Relaxed structures: P63/mmc V2AlC(0001) on P63/mmc BN(0001)

7 cells of V2AlC(0001) on 9 of BN(0001), with [41-50] along [11-20]; the film is strained by −1.5% and −1.5% in the plane and +0.9% along its normal. The learned potential PET-MAD placed the film on the substrate, for up to three pairs of terminations. DFT then relaxed up to 6 Å on each side of the interface, with the rest of the substrate held and the rest of the film rigid, and the same atoms of each slab alone.

The interface (14 Al, 54 B, 14 C, 54 N and 28 V atoms), relaxed in r2SCAN+rVV10:
164
Lattice="7.5069 0 0 -3.7534 6.5011 0 0 0 43.2" pbc="T T F"
N 1.268 0.723 6.687
N 3.77 0.723 6.687
N 6.272 0.723 6.687
B 0.017 1.445 6.687
B 2.519 1.445 6.687
B 5.021 1.445 6.687
N 0.016 2.89 6.687
N 2.519 2.89 6.687
N 5.021 2.89 6.687
B -1.234 3.612 6.687
B 1.268 3.612 6.687
B 3.77 3.612 6.687
N -1.235 5.057 6.687
N 1.268 5.057 6.687
N 3.77 5.057 6.687
B -2.486 5.779 6.687
B 0.017 5.779 6.687
B 2.519 5.779 6.687
B 1.242 0.713 10.01
B 3.744 0.713 10.01
B 6.246 0.713 10.01
N -0.01 1.436 10.01
N 2.493 1.436 10.01
N 4.995 1.436 10.01
B -0.01 2.88 10.01
B 2.493 2.88 10.01
B 4.995 2.88 10.01
N -1.261 3.603 10.01
N 1.241 3.603 10.01
N 3.744 3.603 10.01
B -1.261 5.047 10.01
B 1.242 5.047 10.01
B 3.744 5.047 10.01
N -2.512 5.77 10.01
N -0.01 5.77 10.01
N 2.492 5.77 10.01
N 1.251 0.722 13.379
N 3.753 0.722 13.379
N 6.256 0.722 13.379
B 0 1.445 13.379
B 2.502 1.445 13.379
B 5.005 1.445 13.379
N 0 2.889 13.379
N 2.502 2.889 13.379
N 5.005 2.889 13.379
B -1.251 3.612 13.379
B 1.251 3.612 13.379
B 3.753 3.612 13.379
N -1.251 5.056 13.379
N 1.251 5.056 13.379
N 3.753 5.056 13.379
B -2.502 5.779 13.379
B 0 5.779 13.379
B 2.502 5.779 13.379
B 1.251 0.722 16.614
B 3.753 0.722 16.614
B 6.256 0.722 16.614
N 0 1.445 16.614
N 2.502 1.445 16.614
N 5.005 1.445 16.614
B 0 2.889 16.614
B 2.502 2.889 16.614
B 5.005 2.889 16.614
N -1.251 3.612 16.614
N 1.251 3.612 16.614
N 3.753 3.612 16.614
B -1.251 5.056 16.614
B 1.251 5.056 16.614
B 3.753 5.056 16.614
N -2.502 5.779 16.614
N 0 5.779 16.614
N 2.502 5.779 16.614
N 1.258 0.721 19.91
N 3.76 0.721 19.928
N 6.262 0.721 19.928
B 0.007 1.444 19.92
B 2.509 1.444 19.919
B 5.011 1.443 19.928
N 0.006 2.888 19.924
N 2.508 2.888 19.924
N 5.011 2.888 19.927
B -1.244 3.61 19.919
B 1.257 3.61 19.925
B 3.759 3.61 19.92
N -1.245 5.054 19.909
N 1.257 5.055 19.924
N 3.759 5.054 19.909
B -2.497 5.777 19.913
B 0.007 5.777 19.92
B 2.508 5.777 19.919
N -2.499 5.769 22.874
B 1.312 0.707 23.041
B -1.28 5.002 23.044
B 3.734 5.098 23.044
N 0.071 1.392 23.151
N 2.561 1.47 23.16
N -1.244 3.538 23.162
N 3.761 3.682 23.153
N -0.067 5.734 23.153
N 2.449 5.8 23.16
B 3.751 0.682 23.262
B 6.291 0.723 23.261
N 5.009 1.435 23.339
B 4.985 2.902 23.263
N 1.255 3.603 23.282
B 0.028 2.841 23.405
B 2.528 2.92 23.406
B 1.21 5.046 23.407
V 0.628 0.867 25.388
V 3.297 1.694 25.36
V -1.414 2.792 25.36
V 1.257 3.603 25.409
V 3.942 4.424 25.389
V -0.798 5.515 25.39
V 1.891 6.321 25.358
C -2.495 5.769 26.403
C 3.974 0.199 26.501
C 6.602 1.154 26.502
C 1.758 2.031 26.525
C 4.46 2.953 26.503
C -0.352 3.954 26.527
C 2.368 4.82 26.525
V 2.322 0.496 27.635
V 5.013 1.433 27.628
V -1.961 4.233 27.637
V 3.417 6.073 27.635
V 0.175 2.366 27.651
V 2.871 3.28 27.651
V 0.733 5.159 27.651
Al 0.723 0.815 29.808
Al 3.404 1.744 29.808
Al -1.422 2.673 29.808
Al 1.259 3.601 29.808
Al 3.94 4.53 29.808
Al -0.886 5.459 29.808
Al 1.795 6.388 29.808
V 2.33 0.506 31.966
V 5.011 1.435 31.966
V 0.185 2.364 31.966
V 2.866 3.292 31.966
V -1.96 4.221 31.966
V 0.721 5.15 31.966
V 3.402 6.078 31.966
C 3.938 0.197 33.116
C 6.619 1.125 33.116
C 1.793 2.054 33.116
C 4.474 2.983 33.116
C -0.351 3.911 33.116
C 2.329 4.84 33.116
C -2.496 5.769 33.116
V 0.723 0.817 34.252
V 3.404 1.745 34.252
V -1.422 2.674 34.252
V 1.259 3.603 34.252
V 3.94 4.531 34.252
V -0.885 5.46 34.252
V 1.796 6.389 34.252
Al 2.332 0.511 36.463
Al 5.013 1.44 36.463
Al 0.187 2.369 36.463
Al 2.868 3.297 36.463
Al -1.958 4.226 36.463
Al 0.724 5.155 36.463
Al 3.405 6.084 36.463

The strained slab of P63/mmc V2AlC(0001) alone (14 Al, 14 C and 28 V atoms), relaxed in r2SCAN+rVV10:
56
Lattice="7.5069 0 0 -3.7534 6.5011 0 0 0 25.6" pbc="T T F"
V 0.728 0.807 7.27
V 3.409 1.736 7.27
V -1.417 2.665 7.27
V 1.264 3.593 7.27
V 3.945 4.522 7.27
V -0.881 5.451 7.27
V 1.8 6.38 7.27
C 3.943 0.189 8.339
C 6.624 1.118 8.338
C 1.798 2.047 8.338
C 4.479 2.975 8.339
C -0.347 3.904 8.338
C 2.334 4.833 8.338
C -2.492 5.762 8.339
V 2.332 0.5 9.502
V 5.014 1.429 9.502
V 0.188 2.358 9.502
V 2.869 3.286 9.502
V -1.957 4.215 9.502
V 0.724 5.144 9.502
V 3.405 6.072 9.502
Al 0.726 0.809 11.677
Al 3.407 1.738 11.677
Al -1.419 2.666 11.677
Al 1.262 3.595 11.677
Al 3.943 4.524 11.677
Al -0.883 5.452 11.677
Al 1.798 6.381 11.677
V 2.333 0.5 13.835
V 5.014 1.429 13.835
V 0.188 2.357 13.835
V 2.869 3.286 13.835
V -1.957 4.215 13.835
V 0.724 5.144 13.835
V 3.406 6.072 13.835
C 3.941 0.19 14.985
C 6.622 1.119 14.985
C 1.796 2.048 14.985
C 4.478 2.977 14.985
C -0.348 3.905 14.985
C 2.333 4.834 14.985
C -2.493 5.763 14.985
V 0.726 0.81 16.121
V 3.407 1.739 16.121
V -1.418 2.668 16.121
V 1.263 3.596 16.121
V 3.944 4.525 16.121
V -0.882 5.454 16.121
V 1.799 6.383 16.121
Al 2.335 0.505 18.332
Al 5.016 1.434 18.332
Al 0.191 2.362 18.332
Al 2.872 3.291 18.332
Al -1.954 4.22 18.332
Al 0.727 5.149 18.332
Al 3.408 6.077 18.332

The interface (14 Al, 54 B, 14 C, 54 N and 28 V atoms), relaxed in r2SCAN+rVV10:
164
Lattice="7.5069 0 0 -3.7534 6.5011 0 0 0 46.08" pbc="T T F"
N 1.268 0.723 7.126
N 3.77 0.723 7.126
N 6.272 0.723 7.126
B 0.017 1.445 7.127
B 2.519 1.445 7.127
B 5.021 1.445 7.127
N 0.016 2.89 7.126
N 2.519 2.89 7.126
N 5.021 2.89 7.126
B -1.234 3.612 7.127
B 1.268 3.612 7.127
B 3.77 3.612 7.127
N -1.235 5.057 7.126
N 1.268 5.057 7.126
N 3.77 5.057 7.126
B -2.486 5.779 7.127
B 0.017 5.779 7.127
B 2.519 5.779 7.127
B 1.242 0.713 10.449
B 3.744 0.713 10.449
B 6.246 0.713 10.449
N -0.01 1.436 10.449
N 2.493 1.436 10.449
N 4.995 1.436 10.449
B -0.01 2.88 10.449
B 2.493 2.88 10.449
B 4.995 2.88 10.449
N -1.261 3.603 10.449
N 1.241 3.603 10.449
N 3.744 3.603 10.449
B -1.261 5.047 10.449
B 1.242 5.047 10.449
B 3.744 5.047 10.449
N -2.512 5.77 10.449
N -0.01 5.77 10.449
N 2.492 5.77 10.449
N 1.251 0.722 13.818
N 3.753 0.722 13.818
N 6.256 0.722 13.818
B 0 1.445 13.818
B 2.502 1.445 13.818
B 5.005 1.445 13.818
N 0 2.889 13.818
N 2.502 2.889 13.818
N 5.005 2.889 13.818
B -1.251 3.612 13.818
B 1.251 3.612 13.818
B 3.753 3.612 13.818
N -1.251 5.056 13.818
N 1.251 5.056 13.818
N 3.753 5.056 13.818
B -2.502 5.779 13.818
B 0 5.779 13.818
B 2.502 5.779 13.818
B 1.251 0.722 17.054
B 3.753 0.722 17.054
B 6.256 0.722 17.054
N 0 1.445 17.054
N 2.502 1.445 17.054
N 5.005 1.445 17.054
B 0 2.889 17.054
B 2.502 2.889 17.054
B 5.005 2.889 17.054
N -1.251 3.612 17.054
N 1.251 3.612 17.054
N 3.753 3.612 17.054
B -1.251 5.056 17.054
B 1.251 5.056 17.054
B 3.753 5.056 17.054
N -2.502 5.779 17.054
N 0 5.779 17.054
N 2.502 5.779 17.054
N 1.26 0.723 20.393
N 3.762 0.722 20.393
N 6.264 0.723 20.394
B 0.009 1.445 20.393
B 2.511 1.445 20.393
B 5.013 1.445 20.394
N 0.009 2.889 20.393
N 2.511 2.889 20.393
N 5.013 2.89 20.394
B -1.242 3.612 20.393
B 1.26 3.612 20.393
B 3.762 3.612 20.393
N -1.243 5.057 20.393
N 1.26 5.056 20.393
N 3.762 5.056 20.393
B -2.494 5.779 20.393
B 0.009 5.779 20.393
B 2.511 5.779 20.393
B 1.258 0.721 23.734
B 3.76 0.721 23.737
B 6.262 0.722 23.739
N 0.007 1.444 23.738
N 2.509 1.444 23.735
N 5.011 1.444 23.739
B 0.007 2.889 23.739
B 2.509 2.888 23.739
B 5.011 2.889 23.74
N -1.245 3.611 23.74
N 1.258 3.611 23.736
N 3.76 3.611 23.741
B -1.244 5.056 23.736
B 1.258 5.055 23.738
B 3.76 5.056 23.738
N -2.496 5.778 23.729
N 0.007 5.777 23.735
N 2.509 5.778 23.739
Al 2.434 0.364 27.848
Al 5.116 1.29 27.847
Al 0.29 2.22 27.843
Al 2.971 3.15 27.842
Al -1.855 4.077 27.845
Al 0.825 5.006 27.842
Al 3.508 5.934 27.846
V 4.046 0.053 30.01
V 6.727 0.982 30.011
V 1.901 1.911 30.01
V 4.582 2.839 30.01
V -0.243 3.768 30.01
V 2.437 4.696 30.01
V -2.389 5.625 30.01
C 0.827 0.672 31.155
C 3.507 1.601 31.155
C -1.318 2.53 31.155
C 1.363 3.458 31.155
C 4.044 4.387 31.155
C -0.782 5.316 31.155
C 1.899 6.245 31.155
V 2.433 0.363 32.299
V 5.114 1.292 32.299
V 0.288 2.221 32.299
V 2.969 3.149 32.299
V -1.857 4.078 32.299
V 0.825 5.007 32.299
V 3.506 5.935 32.299
Al 4.043 0.053 34.457
Al 6.723 0.982 34.457
Al 1.898 1.911 34.457
Al 4.579 2.839 34.457
Al -0.247 3.768 34.457
Al 2.434 4.697 34.457
Al -2.392 5.625 34.457
V 2.435 0.363 36.619
V 5.116 1.292 36.619
V 0.29 2.22 36.619
V 2.971 3.149 36.619
V -1.855 4.078 36.619
V 0.826 5.007 36.619
V 3.507 5.935 36.619
C 0.825 0.671 37.776
C 3.506 1.6 37.776
C -1.32 2.529 37.776
C 1.361 3.457 37.776
C 4.042 4.386 37.776
C -0.784 5.315 37.776
C 1.897 6.244 37.776
V 4.043 0.048 38.864
V 6.724 0.977 38.864
V 1.898 1.906 38.864
V 4.579 2.834 38.864
V -0.247 3.763 38.864
V 2.434 4.692 38.864
V -2.392 5.621 38.864

The strained slab of P63/mmc V2AlC(0001) alone (14 Al, 14 C and 28 V atoms), relaxed in r2SCAN+rVV10:
56
Lattice="7.5069 0 0 -3.7534 6.5011 0 0 0 25.6" pbc="T T F"
Al 2.434 0.363 7.319
Al 5.115 1.292 7.319
Al 0.289 2.22 7.319
Al 2.97 3.149 7.319
Al -1.856 4.078 7.319
Al 0.825 5.007 7.319
Al 3.506 5.935 7.319
V 4.045 0.053 9.479
V 6.726 0.982 9.479
V 1.9 1.911 9.479
V 4.581 2.839 9.479
V -0.245 3.768 9.479
V 2.436 4.697 9.479
V -2.39 5.625 9.479
C 0.826 0.672 10.621
C 3.507 1.601 10.621
C -1.319 2.53 10.621
C 1.362 3.458 10.621
C 4.043 4.387 10.621
C -0.783 5.316 10.621
C 1.898 6.245 10.621
V 2.433 0.363 11.765
V 5.114 1.292 11.765
V 0.288 2.221 11.765
V 2.969 3.149 11.765
V -1.857 4.078 11.765
V 0.824 5.007 11.765
V 3.505 5.935 11.765
Al 4.042 0.053 13.923
Al 6.723 0.982 13.923
Al 1.897 1.911 13.923
Al 4.578 2.839 13.923
Al -0.248 3.768 13.923
Al 2.433 4.697 13.923
Al -2.393 5.625 13.923
V 2.434 0.363 16.086
V 5.115 1.292 16.086
V 0.289 2.22 16.086
V 2.97 3.149 16.086
V -1.855 4.078 16.086
V 0.826 5.007 16.086
V 3.506 5.935 16.086
C 0.824 0.671 17.243
C 3.505 1.6 17.243
C -1.321 2.529 17.243
C 1.36 3.457 17.243
C 4.041 4.386 17.243
C -0.785 5.315 17.243
C 1.896 6.244 17.243
V 4.042 0.048 18.331
V 6.723 0.977 18.331
V 1.897 1.906 18.331
V 4.578 2.834 18.331
V -0.248 3.763 18.331
V 2.433 4.692 18.331
V -2.393 5.621 18.331
